Relaxed structures from a DFT study of these cases:
- the reaction Hf(NMe2)4 → HfC8H24N4(H)* (in which the surface's O-H bond parts, with what it took from the surface in brackets; Hf(NMe2)4 = tetrakis(dimethylamido)hafnium) at a full inhibitor layer of 3-hexyne (bound by hexyne + H* → C6H11*; 2.5 per nm²), less one molecule per cell, on amorphous HfO2 with 6.7 OH per nm²
- tetrakis(dimethylamido)hafnium adsorbed on a full inhibitor layer of 3-hexyne (bound by hexyne + H* → C6H11*; 2.5 per nm²), less one molecule per cell, on amorphous HfO2 with 6.7 OH per nm²
- the reaction O-H* + Hf(NMe2)4 → O-Hf(NMe2)3* + HNMe2 (Hf(NMe2)4 = tetrakis(dimethylamido)hafnium) at a full inhibitor layer of 3-hexyne (bound by hexyne + H* → C6H11*; 2.5 per nm²) on amorphous HfO2 with 6.7 OH per nm²
- the reaction O-[C6H11]* + Hf(NMe2)4 → O-Hf(NMe2)3* + [C6H11]NMe2 (Hf(NMe2)4 = tetrakis(dimethylamido)hafnium) at a full inhibitor layer of 3-hexyne (bound by hexyne + H* → C6H11*; 2.5 per nm²), less one molecule per cell, on amorphous HfO2 with 6.7 OH per nm²
- the reaction O-H* + Hf(NMe2)4 → O-Hf(NMe2)3* + HNMe2 (Hf(NMe2)4 = tetrakis(dimethylamido)hafnium) at a full inhibitor layer of 3-hexyne (bound by hexyne + H* → C6H11*; 2.5 per nm²), less one molecule per cell, on amorphous HfO2 with 6.7 OH per nm²
- the reaction Hf(NMe2)4 → HfC8H24N4(H)* (in which the surface's O-H bond parts, with what it took from the surface in brackets; Hf(NMe2)4 = tetrakis(dimethylamido)hafnium) at a full inhibitor layer of 3-hexyne (bound by hexyne + H* → C6H11*; 2.5 per nm²) on amorphous HfO2 with 6.7 OH per nm²
- tetrakis(dimethylamido)hafnium adsorbed on a full inhibitor layer of 3-hexyne (bound by hexyne + H* → C6H11*; 2.5 per nm²) on amorphous HfO2 with 6.7 OH per nm²
- the reaction O-[C6H11]* + Hf(NMe2)4 → O-Hf(NMe2)3* + [C6H11]NMe2 (Hf(NMe2)4 = tetrakis(dimethylamido)hafnium) at a full inhibitor layer of 3-hexyne (bound by hexyne + H* → C6H11*; 2.5 per nm²) on amorphous HfO2 with 6.7 OH per nm²

They can include metastable forms and reference structures, such as a clean host or a free molecule. Learned potentials proposed many of the starting structures, and made any amorphous part.

A slab (C18H44Hf28O63), relaxed in r2SCAN+rVV10 with the first 49 atoms held:
153
Lattice="11.0452 0 0 -0.3012 10.8186 0 0 0 30" pbc="T T F"
H 3.936 6.808 6
O 4.147 7.473 6.655
H 0.503 1.544 7.021
H 2.618 3.776 7.005
O 1.034 0.885 7.479
O 1.971 3.436 7.627
H 6.892 8.544 7.691
O 1.544 9.102 7.87
O 9.528 8.735 8.066
Hf 3.057 7.979 8.209
H 4.377 10.627 8.22
O 2.018 6.307 8.3
O 4.565 9.685 8.312
O 6.901 8.257 8.61
Hf -0.088 9.996 8.559
O 10.165 4.413 8.75
Hf 2.333 1.742 8.914
O 4.261 1.958 8.916
Hf 1.026 4.792 8.981
H 6.879 6.044 8.958
O 9.872 0.572 9.287
O 6.962 5.309 9.578
O 7.571 2.533 9.751
Hf 8.725 8.243 9.782
O 1.72 0.124 9.932
Hf 5.617 9.168 10.042
O 1.548 3.061 10.13
Hf 8.717 4.309 10.109
O 3.958 7.954 10.117
Hf 5.618 2.347 10.356
O 9.403 6.454 10.389
O 10.53 9.066 10.431
O 5.564 0.263 10.567
Hf 8.797 1.012 10.78
O 7.66 9.826 10.836
O 0.983 5.385 10.872
O 5.046 4.194 10.951
O 6.887 7.56 10.973
O 9.74 2.813 11.216
Hf 6.206 5.764 11.69
O 1.466 8.172 11.661
Hf 0.733 10.249 11.7
Hf -0.152 6.857 11.828
Hf 0.517 3.438 11.92
O 7.726 4.499 11.956
O 4.279 2.079 12.061
O 6.846 1.814 12.203
Hf 3.387 7.977 12.179
O 5.192 9.052 12.168
O 9.973 0.186 12.257
O 1.007 1.501 12.361
O 4.182 6.131 12.361
Hf 5.178 0.31 12.639
O 10.277 5.044 12.596
O 2.776 10.185 12.566
Hf 4.04 3.937 12.821
O 9.403 8.11 12.801
Hf 7.378 8.688 12.752
O 2.063 4.076 13.162
O 6.77 6.878 13.482
O 6.726 10.471 13.461
Hf 7.452 3.173 13.588
O 5.788 4.345 13.632
O 0.438 9.907 13.734
O 0.39 6.87 13.92
Hf 10.77 1.072 13.991
O -0.055 3.161 14.201
O 2.991 8.08 14.247
O 8.846 1.775 14.308
O 4.194 10.802 14.532
Hf 10.235 5.156 14.581
O 3.813 2.723 14.702
Hf 10.137 8.612 14.744
Hf 2.249 10.068 14.755
O 6.462 1.89 14.913
O 8.275 4.719 14.862
O 7.896 8.759 14.871
Hf 7.868 0.184 15.134
O 1.522 1.219 15.097
Hf 1.87 3.326 15.096
H 5.644 5.014 15.116
O 3.204 5.137 15.328
Hf 7.45 6.677 15.396
Hf 1.91 6.812 15.393
O 9.585 10.529 15.367
O 9.482 6.843 15.606
O 0.75 5.037 15.827
Hf 4.796 1.453 15.895
O 0.968 8.607 15.876
O 5.795 5.473 15.999
O 6.519 0.228 16.722
O 3.075 10.796 16.661
H 10.995 1.251 17.059
Hf 4.112 4.881 17.117
O 2.586 3.271 17.154
O 3.04 6.777 17.195
O 7.073 7.502 17.196
H 2.744 0.252 17.34
O 5.192 3.013 17.313
H 6.127 10.27 17.319
H 6.132 3.158 17.473
H 9.241 8.556 17.559
H 0.262 3.735 17.782
H 7.926 3.966 17.776
C 10.714 1.659 18.031
H 9.653 1.924 18.001
H 2.867 7.209 18.035
C 7.196 8.466 18.103
C 2.006 2.62 18.226
H 8.623 10.067 18.206
C 8.602 8.979 18.337
C 0.53 2.873 18.398
H 5.679 6.357 18.52
H 5.146 8.501 18.485
C 6.105 8.949 18.745
H 10.836 0.854 18.758
H 3.792 1.728 18.797
C 7.944 3.969 18.873
C 2.731 1.812 19.008
H 7.919 6.099 18.973
O 3.648 5.026 19.119
C 5.908 5.495 19.147
H 1.318 10.051 19.108
H 7.398 3.092 19.237
H 8.987 3.852 19.173
H 0.337 3.166 19.435
C 7.368 5.275 19.424
H 5.343 10.76 19.565
C 4.852 4.816 19.664
C 9.203 8.632 19.701
H 2.992 10.024 19.658
H 10.229 9 19.763
C 6.088 9.993 19.818
H 9.225 7.553 19.86
C 1.98 10.336 19.931
H 7.047 10.516 19.864
C 2.23 1.03 20.179
H 5.118 2.79 20.242
H 1.211 1.327 20.44
H 7.569 5.329 20.497
H 8.634 9.076 20.518
C 4.882 3.745 20.725
H 1.683 9.776 20.82
H 2.851 1.259 21.054
H 3.848 3.649 21.062
H 4.79 8.877 21.154
C 5.74 9.414 21.192
H 6.501 8.701 21.514
H 6.848 3.77 21.691
C 5.802 3.961 21.923
H 5.657 10.199 21.948
H 5.722 4.981 22.304
H 5.524 3.279 22.726

A slab (C26H68Hf29N4O63), relaxed in r2SCAN+rVV10 with the first 49 atoms held:
190
Lattice="11.0452 0 0 -0.3012 10.8186 0 0 0 35" pbc="T T F"
H 3.936 6.808 6
O 4.147 7.473 6.655
H 0.503 1.544 7.021
H 2.618 3.776 7.005
O 1.034 0.885 7.479
O 1.971 3.436 7.627
H 6.892 8.544 7.691
O 1.544 9.102 7.869
O 9.528 8.735 8.066
Hf 3.057 7.979 8.209
H 4.377 10.627 8.22
O 2.018 6.307 8.3
O 4.565 9.685 8.311
O 6.901 8.257 8.61
Hf -0.088 9.996 8.559
O 10.165 4.413 8.75
Hf 2.333 1.742 8.914
O 4.261 1.958 8.916
Hf 1.026 4.792 8.981
H 6.879 6.044 8.958
O 9.872 0.572 9.287
O 6.962 5.309 9.578
O 7.571 2.533 9.751
Hf 8.725 8.243 9.782
O 1.72 0.124 9.932
Hf 5.617 9.168 10.042
O 1.548 3.061 10.13
Hf 8.717 4.309 10.109
O 3.958 7.954 10.117
Hf 5.618 2.347 10.356
O 9.403 6.454 10.389
O 10.53 9.066 10.431
O 5.564 0.263 10.567
Hf 8.797 1.012 10.78
O 7.66 9.826 10.836
O 0.983 5.385 10.872
O 5.046 4.194 10.951
O 6.887 7.56 10.973
O 9.74 2.813 11.216
Hf 6.206 5.764 11.69
O 1.466 8.172 11.661
Hf 0.733 10.249 11.7
Hf -0.152 6.857 11.828
Hf 0.517 3.438 11.92
O 7.726 4.499 11.956
O 4.279 2.079 12.061
O 6.846 1.814 12.203
Hf 3.387 7.977 12.179
O 5.192 9.052 12.168
O 9.967 0.19 12.265
O 1.003 1.498 12.361
O 4.183 6.129 12.364
Hf 5.188 0.314 12.642
O 10.272 5.038 12.586
O 2.775 10.185 12.564
Hf 4.04 3.938 12.83
O 9.402 8.119 12.807
Hf 7.377 8.678 12.757
O 2.061 4.061 13.158
O 6.778 6.873 13.478
O 6.731 10.46 13.475
Hf 7.448 3.169 13.588
O 5.788 4.343 13.653
O 0.436 9.915 13.731
O 0.402 6.857 13.898
Hf 10.774 1.075 13.996
O -0.055 3.158 14.199
O 2.991 8.091 14.24
O 8.844 1.775 14.319
O 4.488 0.01 14.528
Hf 10.242 5.145 14.569
O 3.808 2.724 14.71
Hf 10.147 8.626 14.744
Hf 2.255 10.069 14.741
O 6.456 1.871 14.908
O 8.277 4.719 14.864
O 7.887 8.744 14.912
Hf 7.87 0.181 15.149
O 1.532 1.222 15.101
Hf 1.87 3.338 15.102
H 5.65 5.07 15.113
O 3.176 5.154 15.281
Hf 7.488 6.672 15.406
Hf 1.903 6.812 15.373
O 9.589 10.534 15.39
O 9.514 6.839 15.56
O 0.738 5.03 15.837
Hf 4.794 1.464 15.908
O 0.955 8.614 15.857
O 5.787 5.557 15.988
O 6.512 0.233 16.729
O 3.105 10.743 16.66
H 7.842 3.301 16.892
Hf 4.129 4.93 17.088
O 3.044 6.828 17.14
O 5.251 3.112 17.202
O 2.614 3.344 17.18
O 7.314 7.271 17.347
H 2.807 0.11 17.39
H 9.241 2.435 17.44
H 6.191 3.212 17.391
H 6.248 10.313 17.362
H 0.756 1.068 17.52
H 0.305 2.752 17.596
H 9.716 7.243 17.674
C 8.316 2.899 17.794
H 10.211 9.793 17.902
H 2.931 7.301 17.967
C 0.86 1.972 18.134
H 7.694 2.108 18.223
C 2.292 2.437 18.175
C 7.89 8.17 18.159
H 9.133 4.812 18.259
H 1.591 4.921 18.396
C 9.341 7.878 18.476
H 0.541 6.317 18.626
H 0.298 8.655 18.609
H 6.068 9.04 18.58
C 10.32 9.034 18.681
C 7.144 9.137 18.736
C 8.608 4.014 18.8
H 6.83 5.276 18.802
H 4.173 2.562 19.023
O 4.15 5.237 19.025
C 3.214 2.061 19.07
C 0.893 5.38 19.085
H 4.566 10.72 19.142
H 0.021 4.721 19.153
H 8.515 10.684 19.282
H 10.19 1.615 19.39
H 9.335 7.233 19.367
C 0.217 1.773 19.504
C 7.421 4.647 19.456
H 9.308 3.651 19.552
H 5.875 6.742 19.588
H 2.472 0.132 19.698
H 7.167 0.168 19.723
H 10.212 9.517 19.652
C 7.622 10.201 19.683
H 0.611 0.904 20.026
C 3.171 0.909 20.026
C 4.578 0.324 20.108
H 0.38 2.647 20.14
H 5.293 1.112 20.35
N 1.487 5.607 20.383
H 8.287 2.049 20.49
C 6.197 6.835 20.618
H 7.218 7.218 20.633
H 3.242 8.265 20.692
C 7.152 4.638 20.773
Hf 3.444 5.259 20.892
H 0.138 7.161 20.882
H 4.366 10.362 20.863
H 2.838 1.224 21.021
H 5.54 7.536 21.128
H 8.597 8.885 21.124
C 7.912 9.736 21.113
N 6.14 5.533 21.319
H 10.654 5.544 21.348
C 0.497 6.192 21.263
C 7.997 2.308 21.506
H 6.997 9.429 21.624
H 7.022 1.856 21.692
C 7.982 3.814 21.74
H 9.014 4.18 21.688
H 8.37 10.535 21.698
C 3.137 8.183 21.78
H 5.369 3.063 22.029
H 2.127 8.544 22.038
H 8.713 1.843 22.187
N 3.367 3.646 22.167
N 3.368 6.835 22.228
H 3.85 8.893 22.233
H 0.896 6.35 22.265
H 4.277 1.762 22.518
H 1.315 3.906 22.549
C 4.476 2.841 22.613
H 1.876 2.234 22.707
H 7.675 3.986 22.766
C 6.313 5.82 22.756
C 2.155 3.289 22.874
H 7.336 6.144 22.986
H 5.624 6.618 23.007
H 6.059 4.957 23.369
H 4.711 3.019 23.677
C 3.215 6.738 23.661
H 2.269 3.415 23.964
H 3.4 5.718 24.002
H 2.2 7.026 23.987
H 3.909 7.407 24.2

A slab (C18H51Hf29N3O63), relaxed in r2SCAN+rVV10 with the first 49 atoms held:
164
Lattice="11.0452 0 0 -0.3012 10.8186 0 0 0 35" pbc="T T F"
H 3.936 6.808 6
O 4.147 7.473 6.655
H 0.503 1.544 7.021
H 2.618 3.776 7.005
O 1.034 0.885 7.479
O 1.971 3.436 7.627
H 6.892 8.544 7.691
O 1.544 9.102 7.869
O 9.528 8.735 8.066
Hf 3.057 7.979 8.209
H 4.377 10.627 8.22
O 2.018 6.307 8.3
O 4.565 9.685 8.311
O 6.901 8.257 8.61
Hf -0.088 9.996 8.559
O 10.165 4.413 8.75
Hf 2.333 1.742 8.914
O 4.261 1.958 8.916
Hf 1.026 4.792 8.981
H 6.879 6.044 8.958
O 9.872 0.572 9.287
O 6.962 5.309 9.578
O 7.571 2.533 9.751
Hf 8.725 8.243 9.782
O 1.72 0.124 9.932
Hf 5.617 9.168 10.042
O 1.548 3.061 10.13
Hf 8.717 4.309 10.109
O 3.958 7.954 10.117
Hf 5.618 2.347 10.356
O 9.403 6.454 10.389
O 10.53 9.066 10.431
O 5.564 0.263 10.567
Hf 8.797 1.012 10.78
O 7.66 9.826 10.836
O 0.983 5.385 10.872
O 5.046 4.194 10.951
O 6.887 7.56 10.973
O 9.74 2.813 11.216
Hf 6.206 5.764 11.69
O 1.466 8.172 11.661
Hf 0.733 10.249 11.7
Hf -0.152 6.857 11.828
Hf 0.517 3.438 11.92
O 7.726 4.499 11.956
O 4.279 2.079 12.061
O 6.846 1.814 12.203
Hf 3.387 7.977 12.179
O 5.192 9.052 12.168
O 9.968 0.186 12.262
O 1.001 1.496 12.352
O 4.18 6.128 12.356
Hf 5.17 0.303 12.643
O 10.279 5.043 12.592
O 2.782 10.195 12.567
Hf 4.042 3.943 12.82
O 9.4 8.114 12.808
Hf 7.376 8.683 12.756
O 2.068 4.043 13.146
O 6.766 6.877 13.473
O 6.72 10.462 13.477
Hf 7.469 3.157 13.583
O 5.801 4.331 13.623
O 0.44 9.914 13.732
O 0.387 6.876 13.909
Hf 10.779 1.072 13.989
O -0.052 3.163 14.198
O 2.996 8.101 14.242
O 8.855 1.766 14.311
O 4.496 0.007 14.55
Hf 10.242 5.156 14.576
O 3.839 2.753 14.758
Hf 10.144 8.617 14.75
Hf 2.247 10.09 14.765
O 6.486 1.881 14.935
O 8.287 4.713 14.853
O 7.899 8.748 14.899
H 5.69 4.975 14.996
Hf 7.879 0.17 15.147
O 1.545 1.225 15.08
Hf 1.876 3.353 15.093
O 3.188 5.185 15.212
Hf 7.473 6.658 15.394
Hf 1.903 6.822 15.372
O 9.597 10.534 15.385
O 9.502 6.842 15.605
O 0.754 5.044 15.82
Hf 4.822 1.461 15.923
O 5.806 5.442 15.899
O 0.973 8.637 15.863
O 3.386 0.015 16.698
O 6.568 0.214 16.765
H 0.362 2.328 16.903
Hf 4.174 4.908 17.004
O 2.614 3.384 17.162
O 2.961 6.711 17.18
O 5.246 3.04 17.321
O 7.073 7.28 17.25
H 2.771 0.261 17.4
H 6.254 10.292 17.403
H 6.189 3.159 17.475
H 9.747 9.499 17.686
C 0.488 2.684 17.938
H 0.143 3.723 17.931
H 3.005 7.244 17.976
H 9.298 7.035 18.102
C 1.972 2.698 18.186
H 9.627 1.784 18.325
C 7.441 8.025 18.292
H 5.542 8.817 18.472
C 8.869 7.806 18.743
C 9.746 9.053 18.684
H 10.981 0.788 18.841
C 10.618 1.814 18.786
O 4.498 5.407 18.882
H 10.781 8.808 18.932
C 6.555 8.866 18.874
H 3.783 2.302 19.078
C 2.706 2.166 19.172
H 1.485 5.188 19.412
H 9.402 9.818 19.38
H 1.838 10.228 19.526
H 10.494 2.198 19.798
H 6.822 3.903 19.796
H 8.863 7.407 19.761
H 7.363 10.652 19.79
H 6.538 2.158 19.968
C 6.775 9.765 20.065
H 3.457 10.65 20.086
C 2.391 10.749 20.314
C 2.284 1.404 20.389
H 5.795 10.16 20.351
C 6.638 3.105 20.525
H 0.556 4.124 20.479
C 1.207 5.012 20.454
H 1.216 1.482 20.575
Hf 4.341 5.014 20.774
H 0.597 5.867 20.79
H 3.669 7.813 20.839
H 7.536 3.024 21.155
H 8.479 8.976 21.193
H 2.777 1.864 21.251
N 5.458 3.398 21.318
N 2.378 4.844 21.279
C 7.403 9.116 21.302
H 2.199 10.232 21.257
H 6.954 8.139 21.486
C 4.143 7.78 21.829
H 5.117 1.392 21.911
H 4.773 8.678 21.906
N 4.903 6.559 21.997
H 7.248 9.744 22.183
C 5.247 2.4 22.339
H 3.342 7.878 22.58
C 2.042 4.678 22.676
H 4.355 2.625 22.929
H 1.478 3.749 22.856
H 6.101 2.346 23.032
H 1.431 5.511 23.054
H 2.948 4.636 23.293
C 5.545 6.496 23.29
H 6.096 5.56 23.396
H 6.255 7.323 23.439
H 4.814 6.557 24.115

A molecule (C8H17N), relaxed in r2SCAN+rVV10:
26
C8H17N
H 0.036 0.392 -1.897
C -0.585 -1.694 1.739
C 0.296 -0.474 1.465
C -0.065 0.267 0.199
C 0.341 -0.157 -1.014
C 1.252 -1.314 -1.285
C 2.579 -0.876 -1.911
H -0.516 -2.409 0.918
H -1.636 -1.416 1.837
H -0.282 -2.199 2.658
H 1.336 -0.798 1.391
H 0.263 0.217 2.309
H 1.45 -1.885 -0.376
H 0.756 -2.011 -1.972
H 2.406 -0.314 -2.831
H 3.209 -1.735 -2.155
H 3.131 -0.228 -1.228
C -1.936 1.393 1.283
N -0.792 1.454 0.387
C -1.075 2.242 -0.791
H -2.26 2.407 1.517
H -2.786 0.853 0.836
H -1.674 0.9 2.216
H -1.759 1.736 -1.492
H -0.149 2.466 -1.319
H -1.538 3.179 -0.481

A slab (C20H58Hf29N4O63), relaxed in r2SCAN+rVV10 with the first 49 atoms held:
174
Lattice="11.0452 0 0 -0.3012 10.8186 0 0 0 32.5" pbc="T T F"
H 3.936 6.808 6
O 4.147 7.473 6.655
H 0.503 1.544 7.021
H 2.618 3.776 7.005
O 1.034 0.885 7.479
O 1.971 3.436 7.627
H 6.892 8.544 7.691
O 1.544 9.102 7.869
O 9.528 8.735 8.066
Hf 3.057 7.979 8.209
H 4.377 10.627 8.22
O 2.018 6.307 8.3
O 4.565 9.685 8.312
O 6.901 8.257 8.61
Hf -0.088 9.996 8.559
O 10.165 4.413 8.75
Hf 2.333 1.742 8.914
O 4.261 1.958 8.916
Hf 1.026 4.792 8.981
H 6.879 6.044 8.958
O 9.872 0.572 9.287
O 6.962 5.309 9.578
O 7.571 2.533 9.751
Hf 8.725 8.243 9.782
O 1.72 0.124 9.932
Hf 5.617 9.168 10.042
O 1.548 3.061 10.13
Hf 8.717 4.309 10.109
O 3.958 7.954 10.117
Hf 5.618 2.347 10.356
O 9.403 6.454 10.389
O 10.53 9.066 10.431
O 5.564 0.263 10.567
Hf 8.797 1.012 10.78
O 7.66 9.826 10.836
O 0.983 5.385 10.872
O 5.046 4.194 10.951
O 6.887 7.56 10.973
O 9.74 2.813 11.216
Hf 6.206 5.764 11.69
O 1.466 8.172 11.661
Hf 0.733 10.249 11.7
Hf -0.152 6.857 11.828
Hf 0.517 3.438 11.92
O 7.726 4.499 11.956
O 4.279 2.079 12.061
O 6.846 1.814 12.203
Hf 3.387 7.977 12.179
O 5.192 9.052 12.168
O 9.949 0.165 12.27
O 0.975 1.474 12.334
O 4.173 6.116 12.327
Hf 5.162 0.303 12.639
O 10.293 5.038 12.592
O 2.792 10.178 12.552
Hf 4.026 4.003 12.769
O 9.411 8.094 12.8
Hf 7.385 8.691 12.751
O 2.086 3.873 13.147
O 6.756 6.877 13.469
O 6.696 10.456 13.493
Hf 7.474 3.13 13.603
O 5.778 4.271 13.595
O 0.448 9.901 13.73
O 0.406 6.862 13.914
Hf 10.785 1.059 13.987
O -0.074 3.15 14.217
O 3.021 8.106 14.249
O 8.859 1.735 14.285
O 4.445 0.117 14.534
Hf 10.233 5.147 14.576
O 8.277 4.709 14.819
Hf 10.162 8.598 14.755
Hf 2.253 10.082 14.759
H 5.737 4.959 14.877
O 7.93 8.755 14.852
O 1.578 1.223 15.049
O 6.528 1.875 15.02
O 3.186 5.199 14.994
Hf 7.907 0.143 15.147
Hf 1.855 3.327 15.141
O 3.894 2.874 15.251
Hf 7.454 6.667 15.387
Hf 1.933 6.793 15.381
O 9.622 10.519 15.395
O 9.493 6.83 15.604
O 0.749 5.041 15.815
O 5.821 5.392 15.802
O 0.994 8.618 15.866
Hf 4.923 1.344 16.07
O 3.12 10.698 16.705
O 6.596 0.066 16.769
Hf 4.183 4.635 16.778
O 7.014 7.459 17.137
O 2.35 3.556 17.229
O 2.967 6.407 17.186
H 6.153 10.088 17.335
H 0.751 1.439 17.468
H 4.744 8.462 17.476
H 2.531 10.776 17.463
O 5.059 2.802 17.563
H 9.253 3.18 17.632
H 1.673 4.109 17.638
H 7.203 4.526 17.577
H 9.814 4.852 17.704
H 0.259 10.551 17.894
H 10.235 0.828 18.03
H 3.15 6.875 18.006
H 9.41 7.928 18.015
C 0.27 0.757 18.182
H 5.759 2.99 18.216
C 9.584 3.972 18.313
C 6.621 8.051 18.256
H 8.903 9.589 18.342
C 5.382 8.589 18.35
O 4.948 5.302 18.542
C 7.191 4.578 18.663
H 10.51 3.642 18.792
C 9.016 8.595 18.784
H 8.314 1.383 18.966
H 2.592 1.733 19.092
H 2.696 8.547 19.094
C 6.043 4.996 19.245
C 8.503 4.303 19.339
C 7.681 8.082 19.322
H 4.486 10.244 19.386
H 2.462 0.007 19.533
H 7.332 0.023 19.514
N 0.63 1.07 19.545
H 9.757 8.671 19.582
C 4.724 9.183 19.556
C 2.067 1.014 19.74
H 7.81 7.06 19.693
C 7.728 1.004 19.81
H 6.864 1.68 19.929
H 8.839 5.171 19.923
C 3.426 8.45 19.907
H 8.421 3.49 20.069
H 3.616 7.387 20.078
H 7.356 8.693 20.166
H 5.394 9.161 20.419
H 1.418 3.811 20.509
H 3.81 4.494 20.748
H 0.316 5.189 20.687
C 5.872 5.15 20.729
H 2.334 1.246 20.777
H 2.959 8.862 20.805
H 5.638 6.203 20.933
N 8.522 0.929 21.017
H 4.967 3.21 21.102
Hf 10.498 1.465 21.156
C 0.748 4.318 21.208
H 6.811 4.922 21.239
C 4.743 4.269 21.264
N 10.77 3.413 21.68
H 10.275 9.538 21.82
H 1.36 4.708 22.036
H 6.985 10.302 21.957
C 7.724 0.477 22.139
H 9.377 4.931 22.188
H 6.886 1.163 22.342
H 4.592 4.424 22.334
C 9.877 4.052 22.623
H 0.781 9.366 22.657
C -0.206 9.852 22.706
N 0.199 0.478 22.766
H 9.095 3.358 22.948
H 8.333 0.411 23.044
H 10.413 4.394 23.521
H 10.314 9.443 23.583
H 1.964 0.53 23.932
C 0.936 0.929 23.921
H 0.997 2.018 23.927
H 0.459 0.607 24.859

A slab (C20H58Hf29N4O63), relaxed in r2SCAN+rVV10 with the first 49 atoms held:
174
Lattice="11.0452 0 0 -0.3012 10.8186 0 0 0 32.5" pbc="T T F"
H 3.936 6.808 6
O 4.147 7.473 6.655
H 0.503 1.544 7.021
H 2.618 3.776 7.005
O 1.034 0.885 7.479
O 1.971 3.436 7.627
H 6.892 8.544 7.691
O 1.544 9.102 7.869
O 9.528 8.735 8.066
Hf 3.057 7.979 8.209
H 4.377 10.627 8.22
O 2.018 6.307 8.3
O 4.565 9.685 8.312
O 6.901 8.257 8.61
Hf -0.088 9.996 8.559
O 10.165 4.413 8.75
Hf 2.333 1.742 8.914
O 4.261 1.958 8.916
Hf 1.026 4.792 8.981
H 6.879 6.044 8.958
O 9.872 0.572 9.287
O 6.962 5.309 9.578
O 7.571 2.533 9.751
Hf 8.725 8.243 9.782
O 1.72 0.124 9.932
Hf 5.617 9.168 10.042
O 1.548 3.061 10.13
Hf 8.717 4.309 10.109
O 3.958 7.954 10.117
Hf 5.618 2.347 10.356
O 9.403 6.454 10.389
O 10.53 9.066 10.431
O 5.564 0.263 10.567
Hf 8.797 1.012 10.78
O 7.66 9.826 10.836
O 0.983 5.385 10.872
O 5.046 4.194 10.951
O 6.887 7.56 10.973
O 9.74 2.813 11.216
Hf 6.206 5.764 11.69
O 1.466 8.172 11.661
Hf 0.733 10.249 11.7
Hf -0.152 6.857 11.828
Hf 0.517 3.438 11.92
O 7.726 4.499 11.956
O 4.279 2.079 12.061
O 6.846 1.814 12.203
Hf 3.387 7.977 12.179
O 5.192 9.052 12.168
O 9.954 0.167 12.263
O 0.979 1.477 12.334
O 4.175 6.116 12.329
O 2.793 10.177 12.548
Hf 5.165 0.304 12.638
O 10.29 5.037 12.587
Hf 4.028 4.002 12.769
O 9.406 8.095 12.8
Hf 7.381 8.687 12.757
O 2.088 3.88 13.15
O 6.757 6.87 13.473
O 6.696 10.455 13.499
Hf 7.473 3.128 13.606
O 5.777 4.266 13.604
O 0.447 9.902 13.725
O 0.409 6.86 13.908
Hf 10.781 1.06 13.982
O -0.076 3.151 14.211
O 3.018 8.111 14.249
O 8.855 1.733 14.281
O 4.433 0.139 14.528
Hf 10.232 5.145 14.57
Hf 10.159 8.595 14.749
Hf 2.25 10.083 14.747
O 8.281 4.699 14.826
H 5.753 4.934 14.895
O 7.916 8.746 14.866
O 6.532 1.874 15.042
O 3.188 5.211 15.002
O 1.568 1.228 15.055
Hf 1.854 3.328 15.141
Hf 7.901 0.141 15.157
O 3.896 2.88 15.257
Hf 7.455 6.659 15.398
Hf 1.928 6.799 15.381
O 9.618 10.512 15.374
O 9.49 6.823 15.587
O 0.74 5.04 15.821
O 5.841 5.366 15.823
O 0.981 8.619 15.862
Hf 4.915 1.345 16.075
O 6.532 0.004 16.73
O 3.094 10.691 16.694
Hf 4.186 4.646 16.787
O 2.345 3.578 17.22
O 2.97 6.438 17.18
O 7.035 7.415 17.176
H 6.127 10.049 17.331
H 2.469 10.756 17.422
H 0.689 1.514 17.521
H 9.312 2.057 17.486
O 5.05 2.807 17.576
H 1.677 4.164 17.596
H -0.047 10.617 17.627
H 8.776 0.395 17.811
H 4.81 8.429 17.83
H 9.209 9.261 17.836
H 9.6 7.548 17.904
H 3.147 6.879 18.015
H 7.261 4.353 18.054
C 0.423 0.707 18.218
C 9.145 1.316 18.288
H 5.647 2.966 18.325
C 6.799 8.055 18.313
H 9.745 4.04 18.541
C 9.3 8.403 18.508
O 4.893 5.319 18.56
C 5.581 8.582 18.585
H 1.313 0.542 18.847
H 8.338 1.693 18.921
H 4.377 0.097 19.053
N 10.337 1.073 19.053
C 7.069 4.561 19.107
H 9.645 5.701 19.117
C 7.986 8.142 19.238
H 10.096 8.635 19.218
C 9.575 4.657 19.427
C 5.871 5.098 19.441
H 6.047 0.452 19.486
H 1.33 3.083 19.53
H 8.057 7.196 19.79
C 4.856 10.713 19.791
C 5.152 9.213 19.878
H 7.813 8.922 19.982
H 2.951 2.627 20.056
C 8.216 4.35 20.054
H 10.384 4.453 20.133
H 4.245 8.704 20.23
H 1.247 8.466 20.297
C 1.968 2.979 20.407
H 8.245 3.316 20.427
H 1.948 10.068 20.61
H 5.899 9.037 20.656
H 4.819 0.292 20.752
H 2.117 3.981 20.841
H 4.606 6.094 20.805
H 8.085 4.97 20.949
C 5.516 5.493 20.855
Hf 10.795 0.883 21.024
C 1.334 9.273 21.046
H 8.097 0.026 21.071
H 6.301 6.136 21.27
N 1.366 2.068 21.355
H 4.549 3.62 21.363
H 10.124 7.891 21.454
N 0.044 9.781 21.46
H 7.183 1.437 21.606
C 5.302 4.292 21.777
C 7.976 0.734 21.903
H 6.224 3.722 21.898
H 1.899 8.861 21.898
C 10.306 8.756 22.113
N 9.223 1.412 22.185
H 3.178 1.556 22.327
H 9.333 9.147 22.422
C 2.161 1.913 22.554
H 7.606 0.162 22.767
H 4.966 4.607 22.767
H 8.35 3.148 23.012
H 10.809 8.371 23.013
H 2.265 2.863 23.099
H 1.703 1.186 23.233
C 9.101 2.38 23.25
H 10.055 2.885 23.413
H 8.796 1.909 24.196
